Relaxed structures from a DFT study of an adlayer of atomic Cl on Si-terminated C49-TiSi2(021) (axes a < c < b)

They can include metastable forms and reference structures, such as a clean host or a free molecule. Learned potentials proposed many of the starting structures, and made any amorphous part.

A slab (ClSi60Ti30), relaxed in rev-vdW-DF2 with the first 50 atoms held:
91
Lattice="11.7086 0 0 -1.6479 11.592 0 0 0 25" pbc="T T F"
Si 1.822 2.099 6
Si 10.859 4.418 6
Si 8.188 6.736 6
Si 5.517 9.055 6
Si 2.845 11.373 6
Si 8.806 2.053 6.371
Si 6.135 4.371 6.371
Si 3.464 6.689 6.371
Si 0.793 9.008 6.371
Si 9.83 11.326 6.371
Ti 7.108 0.096 7.026
Ti 4.437 2.414 7.026
Ti 1.766 4.732 7.026
Ti -0.906 7.051 7.026
Ti 8.132 9.369 7.026
Ti 11.299 2.226 7.299
Ti 8.627 4.544 7.299
Ti 5.956 6.863 7.299
Ti 3.285 9.181 7.299
Ti 0.614 11.499 7.299
Si 9.6 0.269 7.954
Si 6.929 2.587 7.954
Si 4.258 4.906 7.954
Si 1.586 7.224 7.954
Si -1.085 9.543 7.954
Si 4.876 0.222 8.325
Si 2.205 2.541 8.325
Si -0.466 4.859 8.325
Si 8.571 7.177 8.325
Si 5.9 9.496 8.325
Si 0.732 0.844 9.162
Si 9.77 3.162 9.162
Si 7.098 5.481 9.162
Si 4.427 7.799 9.162
Si 1.756 10.117 9.162
Si 7.717 0.797 9.533
Si 5.045 3.115 9.533
Si 2.374 5.434 9.533
Si -0.297 7.752 9.533
Si 8.74 10.07 9.533
Ti 3.347 1.158 10.188
Ti 0.676 3.477 10.188
Ti 9.713 5.795 10.188
Ti 7.042 8.114 10.188
Ti 4.371 10.432 10.188
Ti 10.209 0.97 10.46
Ti 7.538 3.289 10.46
Ti 4.866 5.607 10.46
Ti 2.195 7.926 10.46
Ti -0.476 10.244 10.46
Si 5.851 1.345 11.137
Si 3.167 3.663 11.127
Si 0.497 5.971 11.135
Si 9.536 8.288 11.135
Si 6.876 10.607 11.127
Si 1.135 1.319 11.505
Si 10.178 3.639 11.511
Si 7.512 5.952 11.511
Si 4.841 8.264 11.505
Si 2.131 10.55 11.489
Si 8.706 1.944 12.329
Si 6.041 4.256 12.329
Si 3.367 6.566 12.319
Si 0.676 8.874 12.329
Si 9.721 11.213 12.319
Si 3.907 1.855 12.797
Si 1.244 4.136 12.81
Si 10.285 6.454 12.808
Si 7.615 8.769 12.81
Si 4.982 11.085 12.797
Ti 11.244 2.166 13.322
Ti 8.572 4.481 13.34
Ti 5.904 6.8 13.322
Ti 3.242 9.087 13.325
Ti 0.527 11.444 13.325
Ti 3.782 4.363 13.611
Ti 1.113 6.673 13.614
Ti 10.145 8.996 13.615
Ti 7.482 11.314 13.611
Ti 6.454 2.04 13.658
Si 2.999 11.55 14.156
Si 2.099 2.446 14.372
Si -0.558 4.757 14.368
Si 8.483 7.072 14.368
Si 5.821 9.378 14.372
Si 8.915 2.14 14.64
Si 6.207 4.491 14.64
Si 3.544 6.774 14.638
Si 0.865 9.091 14.647
Si 9.903 11.417 14.638
Cl 5.556 1.005 15.834

A slab (ClSi60Ti30), relaxed in rev-vdW-DF2 with the first 50 atoms held:
91
Lattice="11.7086 0 0 -1.6479 11.592 0 0 0 25" pbc="T T F"
Si 1.822 2.099 6
Si 10.859 4.418 6
Si 8.188 6.736 6
Si 5.517 9.055 6
Si 2.845 11.373 6
Si 8.806 2.053 6.371
Si 6.135 4.371 6.371
Si 3.464 6.689 6.371
Si 0.793 9.008 6.371
Si 9.83 11.326 6.371
Ti 7.108 0.096 7.026
Ti 4.437 2.414 7.026
Ti 1.766 4.732 7.026
Ti -0.906 7.051 7.026
Ti 8.132 9.369 7.026
Ti 11.299 2.226 7.299
Ti 8.627 4.544 7.299
Ti 5.956 6.863 7.299
Ti 3.285 9.181 7.299
Ti 0.614 11.499 7.299
Si 9.6 0.269 7.954
Si 6.929 2.587 7.954
Si 4.258 4.906 7.954
Si 1.586 7.224 7.954
Si -1.085 9.543 7.954
Si 4.876 0.222 8.325
Si 2.205 2.541 8.325
Si -0.466 4.859 8.325
Si 8.571 7.177 8.325
Si 5.9 9.496 8.325
Si 0.732 0.844 9.162
Si 9.77 3.162 9.162
Si 7.098 5.481 9.162
Si 4.427 7.799 9.162
Si 1.756 10.117 9.162
Si 7.717 0.797 9.533
Si 5.045 3.115 9.533
Si 2.374 5.434 9.533
Si -0.297 7.752 9.533
Si 8.74 10.07 9.533
Ti 3.347 1.158 10.188
Ti 0.676 3.477 10.188
Ti 9.713 5.795 10.188
Ti 7.042 8.114 10.188
Ti 4.371 10.432 10.188
Ti 10.209 0.97 10.46
Ti 7.538 3.289 10.46
Ti 4.866 5.607 10.46
Ti 2.195 7.926 10.46
Ti -0.476 10.244 10.46
Si 5.853 1.337 11.141
Si 3.171 3.654 11.138
Si 0.502 5.975 11.139
Si 9.537 8.29 11.138
Si 6.866 10.62 11.141
Si 1.157 1.301 11.49
Si 10.169 3.623 11.498
Si 7.491 5.966 11.49
Si 4.842 8.271 11.512
Si 2.165 10.595 11.512
Si 6.041 4.241 12.322
Si 3.37 6.574 12.325
Si 0.691 8.899 12.325
Si 9.714 11.214 12.322
Si 8.769 2.009 12.509
Si 3.934 1.818 12.796
Si 1.27 4.151 12.806
Si 10.297 6.479 12.806
Si 7.612 8.787 12.796
Si 4.928 11.074 12.764
Ti 11.357 2.151 13.313
Ti 8.546 4.591 13.313
Ti 5.909 6.795 13.329
Ti 3.222 9.108 13.324
Ti 0.553 11.444 13.329
Ti 6.461 1.99 13.641
Ti 3.807 4.36 13.618
Ti 1.12 6.687 13.615
Ti 10.147 9.02 13.618
Ti 7.427 11.314 13.641
Si 4.739 0.087 14.319
Si 2.154 2.442 14.346
Si 8.481 7.113 14.346
Si 5.785 9.341 14.319
Si -0.539 4.775 14.406
Si 6.248 4.422 14.632
Si 3.552 6.77 14.641
Si 0.86 9.106 14.641
Si 9.865 11.445 14.632
Si 9.496 2.847 14.882
Cl 7.921 1.032 15.517

A slab (Cl5Si60Ti30), relaxed in rev-vdW-DF2 with the first 50 atoms held:
95
Lattice="11.7086 0 0 -1.6479 11.592 0 0 0 25" pbc="T T F"
Si 1.822 2.099 6
Si 10.859 4.418 6
Si 8.188 6.736 6
Si 5.517 9.055 6
Si 2.845 11.373 6
Si 8.806 2.053 6.371
Si 6.135 4.371 6.371
Si 3.464 6.689 6.371
Si 0.793 9.008 6.371
Si 9.83 11.326 6.371
Ti 7.108 0.096 7.026
Ti 4.437 2.414 7.026
Ti 1.766 4.732 7.026
Ti -0.906 7.051 7.026
Ti 8.132 9.369 7.026
Ti 11.299 2.226 7.299
Ti 8.627 4.544 7.299
Ti 5.956 6.863 7.299
Ti 3.285 9.181 7.299
Ti 0.614 11.499 7.299
Si 9.6 0.269 7.954
Si 6.929 2.587 7.954
Si 4.258 4.906 7.954
Si 1.586 7.224 7.954
Si -1.085 9.543 7.954
Si 4.876 0.222 8.325
Si 2.205 2.541 8.325
Si -0.466 4.859 8.325
Si 8.571 7.177 8.325
Si 5.9 9.496 8.325
Si 0.732 0.844 9.162
Si 9.77 3.162 9.162
Si 7.098 5.481 9.162
Si 4.427 7.799 9.162
Si 1.756 10.117 9.162
Si 7.717 0.797 9.533
Si 5.045 3.115 9.533
Si 2.374 5.434 9.533
Si -0.297 7.752 9.533
Si 8.74 10.07 9.533
Ti 3.347 1.158 10.188
Ti 0.676 3.477 10.188
Ti 9.713 5.795 10.188
Ti 7.042 8.114 10.188
Ti 4.371 10.432 10.188
Ti 10.209 0.97 10.46
Ti 7.538 3.289 10.46
Ti 4.866 5.607 10.46
Ti 2.195 7.926 10.46
Ti -0.476 10.244 10.46
Si 5.847 1.341 11.118
Si 3.176 3.659 11.118
Si 0.505 5.978 11.118
Si 9.542 8.296 11.118
Si 6.871 10.615 11.118
Si 1.085 1.251 11.467
Si 10.123 3.569 11.467
Si 7.451 5.888 11.467
Si 4.78 8.206 11.467
Si 2.109 10.524 11.467
Si 8.653 1.876 12.318
Si 5.982 4.194 12.318
Si 3.311 6.514 12.319
Si 0.64 8.831 12.318
Si 9.677 11.149 12.318
Si 3.922 1.821 12.769
Si 1.251 4.14 12.77
Si 10.288 6.458 12.77
Si 7.617 8.777 12.77
Si 4.946 11.095 12.77
Ti 11.2 2.113 13.287
Ti 8.529 4.431 13.287
Ti 5.858 6.75 13.287
Ti 3.187 9.068 13.287
Ti 0.515 11.386 13.287
Ti 7.452 11.284 13.65
Ti 6.428 2.01 13.651
Ti 3.757 4.328 13.652
Ti 1.085 6.647 13.651
Ti 10.123 8.965 13.651
Si 1.933 2.227 14.158
Si 10.971 4.546 14.158
Si 8.299 6.864 14.158
Si 5.629 9.184 14.158
Si 2.957 11.501 14.158
Si 8.889 2.147 14.633
Si 6.218 4.466 14.634
Si 3.547 6.785 14.634
Si 0.876 9.103 14.635
Si 9.913 11.421 14.633
Cl 5.519 0.958 15.835
Cl 2.845 3.279 15.834
Cl 0.174 5.598 15.835
Cl 9.211 7.916 15.835
Cl 6.541 10.235 15.835

A slab (Cl5Si60Ti30), relaxed in rev-vdW-DF2 with the first 50 atoms held:
95
Lattice="11.7086 0 0 -1.6479 11.592 0 0 0 25" pbc="T T F"
Si 1.822 2.099 6
Si 10.859 4.418 6
Si 8.188 6.736 6
Si 5.517 9.055 6
Si 2.845 11.373 6
Si 8.806 2.053 6.371
Si 6.135 4.371 6.371
Si 3.464 6.689 6.371
Si 0.793 9.008 6.371
Si 9.83 11.326 6.371
Ti 7.108 0.096 7.026
Ti 4.437 2.414 7.026
Ti 1.766 4.732 7.026
Ti -0.906 7.051 7.026
Ti 8.132 9.369 7.026
Ti 11.299 2.226 7.299
Ti 8.627 4.544 7.299
Ti 5.956 6.863 7.299
Ti 3.285 9.181 7.299
Ti 0.614 11.499 7.299
Si 9.6 0.269 7.954
Si 6.929 2.587 7.954
Si 4.258 4.906 7.954
Si 1.586 7.224 7.954
Si -1.085 9.543 7.954
Si 4.876 0.222 8.325
Si 2.205 2.541 8.325
Si -0.466 4.859 8.325
Si 8.571 7.177 8.325
Si 5.9 9.496 8.325
Si 0.732 0.844 9.162
Si 9.77 3.162 9.162
Si 7.098 5.481 9.162
Si 4.427 7.799 9.162
Si 1.756 10.117 9.162
Si 7.717 0.797 9.533
Si 5.045 3.115 9.533
Si 2.374 5.434 9.533
Si -0.297 7.752 9.533
Si 8.74 10.07 9.533
Ti 3.347 1.158 10.188
Ti 0.676 3.477 10.188
Ti 9.713 5.795 10.188
Ti 7.042 8.114 10.188
Ti 4.371 10.432 10.188
Ti 10.209 0.97 10.46
Ti 7.538 3.289 10.46
Ti 4.866 5.607 10.46
Ti 2.195 7.926 10.46
Ti -0.476 10.244 10.46
Si 5.838 1.345 11.129
Si 3.169 3.651 11.121
Si 0.512 5.973 11.125
Si 9.548 8.302 11.115
Si 6.874 10.619 11.121
Si 1.125 1.293 11.491
Si 10.139 3.571 11.477
Si 7.461 5.892 11.474
Si 4.78 8.215 11.473
Si 2.11 10.54 11.483
Si 8.672 1.885 12.326
Si 5.995 4.2 12.321
Si 3.312 6.524 12.316
Si 0.654 8.862 12.326
Si 9.701 11.176 12.315
Si 3.886 1.825 12.792
Si 1.268 4.11 12.798
Si 10.298 6.464 12.767
Si 7.628 8.783 12.777
Si 4.943 11.106 12.777
Ti 11.241 2.108 13.306
Ti 8.541 4.433 13.305
Ti 5.863 6.76 13.288
Ti 3.182 9.075 13.295
Ti 0.508 11.418 13.298
Ti 3.766 4.343 13.614
Ti 1.073 6.687 13.637
Ti 10.159 8.963 13.637
Ti 6.43 2.014 13.664
Ti 7.462 11.288 13.657
Si 11.008 4.567 14.159
Si 8.318 6.881 14.165
Si 5.637 9.198 14.158
Si 2.953 11.511 14.171
Si 2.086 2.405 14.374
Si 8.893 2.148 14.638
Si 6.191 4.473 14.64
Si 3.53 6.769 14.636
Si 9.929 11.403 14.628
Si 0.841 9.072 14.762
Cl 5.496 1.002 15.836
Cl 0.202 5.611 15.833
Cl 9.245 7.924 15.831
Cl 6.548 10.243 15.837
Cl 1.141 9.466 16.832

A slab (Cl7Si60Ti30), relaxed in rev-vdW-DF2 with the first 50 atoms held:
97
Lattice="11.7086 0 0 -1.6479 11.592 0 0 0 25" pbc="T T F"
Si 1.822 2.099 6
Si 10.859 4.418 6
Si 8.188 6.736 6
Si 5.517 9.055 6
Si 2.845 11.373 6
Si 8.806 2.053 6.371
Si 6.135 4.371 6.371
Si 3.464 6.689 6.371
Si 0.793 9.008 6.371
Si 9.83 11.326 6.371
Ti 7.108 0.096 7.026
Ti 4.437 2.414 7.026
Ti 1.766 4.732 7.026
Ti -0.906 7.051 7.026
Ti 8.132 9.369 7.026
Ti 11.299 2.226 7.299
Ti 8.627 4.544 7.299
Ti 5.956 6.863 7.299
Ti 3.285 9.181 7.299
Ti 0.614 11.499 7.299
Si 9.6 0.269 7.954
Si 6.929 2.587 7.954
Si 4.258 4.906 7.954
Si 1.586 7.224 7.954
Si -1.085 9.543 7.954
Si 4.876 0.222 8.325
Si 2.205 2.541 8.325
Si -0.466 4.859 8.325
Si 8.571 7.177 8.325
Si 5.9 9.496 8.325
Si 0.732 0.844 9.162
Si 9.77 3.162 9.162
Si 7.098 5.481 9.162
Si 4.427 7.799 9.162
Si 1.756 10.117 9.162
Si 7.717 0.797 9.533
Si 5.045 3.115 9.533
Si 2.374 5.434 9.533
Si -0.297 7.752 9.533
Si 8.74 10.07 9.533
Ti 3.347 1.158 10.188
Ti 0.676 3.477 10.188
Ti 9.713 5.795 10.188
Ti 7.042 8.114 10.188
Ti 4.371 10.432 10.188
Ti 10.209 0.97 10.46
Ti 7.538 3.289 10.46
Ti 4.866 5.607 10.46
Ti 2.195 7.926 10.46
Ti -0.476 10.244 10.46
Si 5.849 1.343 11.117
Si 3.181 3.665 11.114
Si 0.506 5.98 11.117
Si 9.54 8.295 11.122
Si 6.87 10.612 11.122
Si 1.087 1.252 11.473
Si 10.123 3.57 11.472
Si 7.451 5.888 11.479
Si 4.781 8.205 11.479
Si 2.11 10.524 11.472
Si 8.652 1.873 12.316
Si 5.99 4.202 12.323
Si 3.317 6.522 12.323
Si 0.637 8.83 12.316
Si 9.677 11.15 12.324
Si 3.923 1.828 12.771
Si 1.258 4.141 12.771
Si 10.282 6.458 12.779
Si 7.606 8.763 12.777
Si 4.946 11.089 12.779
Ti 11.197 2.112 13.298
Ti 8.523 4.425 13.285
Ti 5.848 6.738 13.278
Ti 3.181 9.061 13.285
Ti 0.516 11.383 13.298
Ti 6.41 2.039 13.639
Ti 3.774 4.349 13.634
Ti 1.116 6.634 13.639
Ti 10.121 8.959 13.665
Ti 7.445 11.282 13.665
Si 1.952 2.249 14.163
Si 10.983 4.561 14.156
Si 8.283 6.846 14.17
Si 5.612 9.164 14.17
Si 2.97 11.515 14.156
Si 8.86 2.151 14.632
Si 0.883 9.075 14.632
Si 9.908 11.416 14.639
Si 6.166 4.428 14.766
Si 3.516 6.728 14.766
Cl 5.506 0.981 15.83
Cl 2.856 3.291 15.834
Cl 0.196 5.589 15.83
Cl 9.208 7.908 15.833
Cl 6.533 10.23 15.833
Cl 6.573 4.721 16.825
Cl 3.749 7.172 16.825

A slab (Cl7Si60Ti30), relaxed in rev-vdW-DF2 with the first 50 atoms held:
97
Lattice="11.7086 0 0 -1.6479 11.592 0 0 0 25" pbc="T T F"
Si 1.822 2.099 6
Si 10.859 4.418 6
Si 8.188 6.736 6
Si 5.517 9.055 6
Si 2.845 11.373 6
Si 8.806 2.053 6.371
Si 6.135 4.371 6.371
Si 3.464 6.689 6.371
Si 0.793 9.008 6.371
Si 9.83 11.326 6.371
Ti 7.108 0.096 7.026
Ti 4.437 2.414 7.026
Ti 1.766 4.732 7.026
Ti -0.906 7.051 7.026
Ti 8.132 9.369 7.026
Ti 11.299 2.226 7.299
Ti 8.627 4.544 7.299
Ti 5.956 6.863 7.299
Ti 3.285 9.181 7.299
Ti 0.614 11.499 7.299
Si 9.6 0.269 7.954
Si 6.929 2.587 7.954
Si 4.258 4.906 7.954
Si 1.586 7.224 7.954
Si -1.085 9.543 7.954
Si 4.876 0.222 8.325
Si 2.205 2.541 8.325
Si -0.466 4.859 8.325
Si 8.571 7.177 8.325
Si 5.9 9.496 8.325
Si 0.732 0.844 9.162
Si 9.77 3.162 9.162
Si 7.098 5.481 9.162
Si 4.427 7.799 9.162
Si 1.756 10.117 9.162
Si 7.717 0.797 9.533
Si 5.045 3.115 9.533
Si 2.374 5.434 9.533
Si -0.297 7.752 9.533
Si 8.74 10.07 9.533
Ti 3.347 1.158 10.188
Ti 0.676 3.477 10.188
Ti 9.713 5.795 10.188
Ti 7.042 8.114 10.188
Ti 4.371 10.432 10.188
Ti 10.209 0.97 10.46
Ti 7.538 3.289 10.46
Ti 4.866 5.607 10.46
Ti 2.195 7.926 10.46
Ti -0.476 10.244 10.46
Si 5.848 1.342 11.123
Si 3.177 3.661 11.116
Si 0.508 5.981 11.116
Si 9.544 8.3 11.116
Si 6.872 10.616 11.116
Si 1.089 1.253 11.48
Si 10.123 3.57 11.473
Si 7.452 5.888 11.473
Si 4.782 8.209 11.48
Si 2.107 10.523 11.473
Si 8.653 1.874 12.32
Si 5.98 4.194 12.32
Si 3.321 6.523 12.32
Si 0.636 8.828 12.315
Si 9.685 11.161 12.32
Si 3.912 1.827 12.78
Si 1.253 4.133 12.768
Si 10.294 6.465 12.782
Si 7.61 8.778 12.768
Si 4.952 11.085 12.78
Ti 11.198 2.11 13.287
Ti 8.526 4.428 13.303
Ti 5.856 6.747 13.287
Ti 3.18 9.061 13.291
Ti 0.509 11.379 13.291
Ti 3.74 4.356 13.642
Ti 1.115 6.639 13.64
Ti 10.111 8.993 13.64
Ti 7.481 11.271 13.642
Ti 6.428 2.01 13.661
Si 2.962 11.508 14.148
Si 1.928 2.225 14.178
Si 10.986 4.564 14.157
Si 8.315 6.882 14.157
Si 5.626 9.177 14.178
Si 8.901 2.122 14.638
Si 6.19 4.473 14.638
Si 0.862 9.087 14.634
Si 3.506 6.738 14.759
Si 9.872 11.375 14.759
Cl 5.512 0.955 15.832
Cl 2.841 3.298 15.831
Cl 0.195 5.594 15.831
Cl 9.206 7.936 15.831
Cl 6.56 10.232 15.831
Cl 0.133 0.156 16.827
Cl 3.83 7.11 16.827

A slab (Cl7Si60Ti30), relaxed in rev-vdW-DF2 with the first 50 atoms held:
97
Lattice="11.7086 0 0 -1.6479 11.592 0 0 0 25" pbc="T T F"
Si 1.822 2.099 6
Si 10.859 4.418 6
Si 8.188 6.736 6
Si 5.517 9.055 6
Si 2.845 11.373 6
Si 8.806 2.053 6.371
Si 6.135 4.371 6.371
Si 3.464 6.689 6.371
Si 0.793 9.008 6.371
Si 9.83 11.326 6.371
Ti 7.108 0.096 7.026
Ti 4.437 2.414 7.026
Ti 1.766 4.732 7.026
Ti -0.906 7.051 7.026
Ti 8.132 9.369 7.026
Ti 11.299 2.226 7.299
Ti 8.627 4.544 7.299
Ti 5.956 6.863 7.299
Ti 3.285 9.181 7.299
Ti 0.614 11.499 7.299
Si 9.6 0.269 7.954
Si 6.929 2.587 7.954
Si 4.258 4.906 7.954
Si 1.586 7.224 7.954
Si -1.085 9.543 7.954
Si 4.876 0.222 8.325
Si 2.205 2.541 8.325
Si -0.466 4.859 8.325
Si 8.571 7.177 8.325
Si 5.9 9.496 8.325
Si 0.732 0.844 9.162
Si 9.77 3.162 9.162
Si 7.098 5.481 9.162
Si 4.427 7.799 9.162
Si 1.756 10.117 9.162
Si 7.717 0.797 9.533
Si 5.045 3.115 9.533
Si 2.374 5.434 9.533
Si -0.297 7.752 9.533
Si 8.74 10.07 9.533
Ti 3.347 1.158 10.188
Ti 0.676 3.477 10.188
Ti 9.713 5.795 10.188
Ti 7.042 8.114 10.188
Ti 4.371 10.432 10.188
Ti 10.209 0.97 10.46
Ti 7.538 3.289 10.46
Ti 4.866 5.607 10.46
Ti 2.195 7.926 10.46
Ti -0.476 10.244 10.46
Si 5.853 1.348 11.117
Si 3.165 3.67 11.123
Si 0.49 5.982 11.138
Si 9.553 8.289 11.135
Si 6.885 10.607 11.118
Si 1.076 1.27 11.457
Si 10.133 3.569 11.465
Si 7.451 5.894 11.466
Si 4.8 8.205 11.453
Si 2.111 10.529 11.456
Si 8.662 1.869 12.31
Si 5.977 4.202 12.316
Si 3.306 6.517 12.303
Si 9.687 11.156 12.309
Si 0.697 8.898 12.436
Si 3.925 1.861 12.754
Si 1.221 4.153 12.815
Si 10.255 6.431 12.85
Si 7.643 8.746 12.81
Si 4.987 11.114 12.759
Ti 8.512 4.4 13.25
Ti 11.199 2.092 13.267
Ti 5.831 6.751 13.274
Ti 3.282 9.074 13.266
Ti 0.503 11.479 13.255
Ti 6.447 2.026 13.646
Ti 1.073 6.678 13.605
Ti 10.142 8.988 13.607
Ti 7.512 11.272 13.638
Ti 3.757 4.351 13.664
Si 2.992 11.546 14.117
Si 1.944 2.266 14.162
Si 10.952 4.514 14.223
Si 8.254 6.823 14.22
Si 5.689 9.23 14.151
Si 8.93 2.139 14.618
Si 6.235 4.5 14.623
Si 3.478 6.812 14.614
Si 9.936 11.332 14.74
Si 1.362 9.688 14.806
Cl -0.071 8.001 15.517
Cl 5.518 0.956 15.825
Cl 2.879 3.296 15.833
Cl 6.58 10.266 15.834
Cl 8.533 7.375 16.233
Cl -0.309 4.804 16.259
Cl 0.144 0.193 16.802

A slab (Cl7Si60Ti30), relaxed in rev-vdW-DF2 with the first 50 atoms held:
97
Lattice="11.7086 0 0 -1.6479 11.592 0 0 0 25" pbc="T T F"
Si 1.822 2.099 6
Si 10.859 4.418 6
Si 8.188 6.736 6
Si 5.517 9.055 6
Si 2.845 11.373 6
Si 8.806 2.053 6.371
Si 6.135 4.371 6.371
Si 3.464 6.689 6.371
Si 0.793 9.008 6.371
Si 9.83 11.326 6.371
Ti 7.108 0.096 7.026
Ti 4.437 2.414 7.026
Ti 1.766 4.732 7.026
Ti -0.906 7.051 7.026
Ti 8.132 9.369 7.026
Ti 11.299 2.226 7.299
Ti 8.627 4.544 7.299
Ti 5.956 6.863 7.299
Ti 3.285 9.181 7.299
Ti 0.614 11.499 7.299
Si 9.6 0.269 7.954
Si 6.929 2.587 7.954
Si 4.258 4.906 7.954
Si 1.586 7.224 7.954
Si -1.085 9.543 7.954
Si 4.876 0.222 8.325
Si 2.205 2.541 8.325
Si -0.466 4.859 8.325
Si 8.571 7.177 8.325
Si 5.9 9.496 8.325
Si 0.732 0.844 9.162
Si 9.77 3.162 9.162
Si 7.098 5.481 9.162
Si 4.427 7.799 9.162
Si 1.756 10.117 9.162
Si 7.717 0.797 9.533
Si 5.045 3.115 9.533
Si 2.374 5.434 9.533
Si -0.297 7.752 9.533
Si 8.74 10.07 9.533
Ti 3.347 1.158 10.188
Ti 0.676 3.477 10.188
Ti 9.713 5.795 10.188
Ti 7.042 8.114 10.188
Ti 4.371 10.432 10.188
Ti 10.209 0.97 10.46
Ti 7.538 3.289 10.46
Ti 4.866 5.607 10.46
Ti 2.195 7.926 10.46
Ti -0.476 10.244 10.46
Si 5.853 1.35 11.117
Si 3.164 3.67 11.125
Si 0.492 5.978 11.124
Si 9.561 8.29 11.142
Si 6.886 10.616 11.114
Si 1.079 1.262 11.472
Si 10.172 3.608 11.488
Si 7.461 5.891 11.468
Si 4.792 8.215 11.457
Si 2.1 10.524 11.477
Si 8.687 1.895 12.309
Si 5.993 4.213 12.325
Si 3.306 6.529 12.317
Si 9.7 11.161 12.348
Si 0.684 8.885 12.447
Si 3.919 1.862 12.762
Si 1.209 4.147 12.785
Si 10.274 6.404 12.798
Si 7.635 8.763 12.779
Si 4.984 11.114 12.755
Ti 11.205 2.127 13.29
Ti 8.556 4.405 13.275
Ti 5.838 6.764 13.268
Ti 3.256 9.091 13.271
Ti 0.515 11.449 13.286
Ti 6.459 2.046 13.648
Ti 1.06 6.637 13.628
Ti 7.51 11.281 13.636
Ti 3.762 4.367 13.669
Ti 10.118 8.968 13.68
Si 3.009 11.567 14.126
Si 1.939 2.27 14.165
Si 8.274 6.832 14.15
Si 5.675 9.231 14.151
Si -0.624 4.658 14.341
Si 8.925 2.122 14.621
Si 6.235 4.516 14.634
Si 3.476 6.852 14.63
Si 9.959 11.359 14.788
Si 1.461 9.795 15.043
Cl 0.074 7.981 15.499
Cl 5.554 1.024 15.802
Cl 2.836 3.332 15.837
Cl 6.55 10.295 15.825
Cl 8.752 7.748 16.003
Cl 0.018 0.215 16.858
Cl 1.839 10.124 17.089

A slab (Cl10Si60Ti30), relaxed in rev-vdW-DF2 with the first 50 atoms held:
100
Lattice="11.7086 0 0 -1.6479 11.592 0 0 0 25" pbc="T T F"
Si 1.822 2.099 6
Si 10.859 4.418 6
Si 8.188 6.736 6
Si 5.517 9.055 6
Si 2.845 11.373 6
Si 8.806 2.053 6.371
Si 6.135 4.371 6.371
Si 3.464 6.689 6.371
Si 0.793 9.008 6.371
Si 9.83 11.326 6.371
Ti 7.108 0.096 7.026
Ti 4.437 2.414 7.026
Ti 1.766 4.732 7.026
Ti -0.906 7.051 7.026
Ti 8.132 9.369 7.026
Ti 11.299 2.226 7.299
Ti 8.627 4.544 7.299
Ti 5.956 6.863 7.299
Ti 3.285 9.181 7.299
Ti 0.614 11.499 7.299
Si 9.6 0.269 7.954
Si 6.929 2.587 7.954
Si 4.258 4.906 7.954
Si 1.586 7.224 7.954
Si -1.085 9.543 7.954
Si 4.876 0.222 8.325
Si 2.205 2.541 8.325
Si -0.466 4.859 8.325
Si 8.571 7.177 8.325
Si 5.9 9.496 8.325
Si 0.732 0.844 9.162
Si 9.77 3.162 9.162
Si 7.098 5.481 9.162
Si 4.427 7.799 9.162
Si 1.756 10.117 9.162
Si 7.717 0.797 9.533
Si 5.045 3.115 9.533
Si 2.374 5.434 9.533
Si -0.297 7.752 9.533
Si 8.74 10.07 9.533
Ti 3.347 1.158 10.188
Ti 0.676 3.477 10.188
Ti 9.713 5.795 10.188
Ti 7.042 8.114 10.188
Ti 4.371 10.432 10.188
Ti 10.209 0.97 10.46
Ti 7.538 3.289 10.46
Ti 4.866 5.607 10.46
Ti 2.195 7.926 10.46
Ti -0.476 10.244 10.46
Si 5.849 1.343 11.122
Si 3.178 3.662 11.121
Si 0.507 5.98 11.122
Si 9.544 8.299 11.121
Si 6.873 10.617 11.121
Si 1.085 1.25 11.486
Si 10.122 3.568 11.486
Si 7.451 5.887 11.486
Si 4.779 8.205 11.486
Si 2.108 10.524 11.486
Si 8.658 1.881 12.332
Si 5.986 4.2 12.332
Si 3.315 6.518 12.332
Si 0.644 8.837 12.332
Si 9.681 11.155 12.332
Si 3.917 1.816 12.784
Si 1.246 4.134 12.784
Si 10.284 6.452 12.784
Si 7.612 8.771 12.784
Si 4.941 11.089 12.784
Ti 11.188 2.098 13.286
Ti 8.517 4.417 13.286
Ti 5.845 6.735 13.286
Ti 3.174 9.053 13.286
Ti 0.502 11.372 13.286
Ti 6.436 2.019 13.638
Ti 3.764 4.337 13.638
Ti 1.093 6.656 13.638
Ti 10.13 8.975 13.638
Ti 7.46 11.292 13.638
Si 1.938 2.233 14.171
Si 10.976 4.551 14.171
Si 8.304 6.87 14.171
Si 5.633 9.189 14.171
Si 2.961 11.507 14.171
Si 8.836 2.086 14.775
Si 6.164 4.405 14.775
Si 3.494 6.723 14.775
Si 0.821 9.042 14.775
Si 9.86 11.361 14.775
Cl 5.52 0.965 15.831
Cl 2.849 3.283 15.832
Cl 0.177 5.601 15.832
Cl 9.215 7.92 15.831
Cl 6.543 10.239 15.832
Cl 0.143 0.164 16.811
Cl 9.182 2.485 16.809
Cl 6.51 4.805 16.809
Cl 3.837 7.121 16.811
Cl 1.167 9.442 16.809
